Relaxed surfaces of PaGe (Fm-3m)

Miller indices refer to the conventional cell with roughly a = 5.9 Å. A slab's termination, or an adsorbate's site, needn't be the most stable one. Unless it was free, the lattice is the bulk crystal's, which may come from another functional.

A (100) slab (5 Ge and 5 Pa atoms), relaxed in r2SCAN:
10
Lattice="4.1276 0 0 0 4.1276 0 0 0 27.1745" pbc="T T F"
Ge 2.064 2.064 7.641
Pa 0 0 7.881
Ge 0 0 10.701
Pa 2.064 2.064 10.652
Pa 0 0 13.587
Ge 2.064 2.064 13.587
Ge 0 0 16.474
Pa 2.064 2.064 16.523
Pa 0 0 19.293
Ge 2.064 2.064 19.534
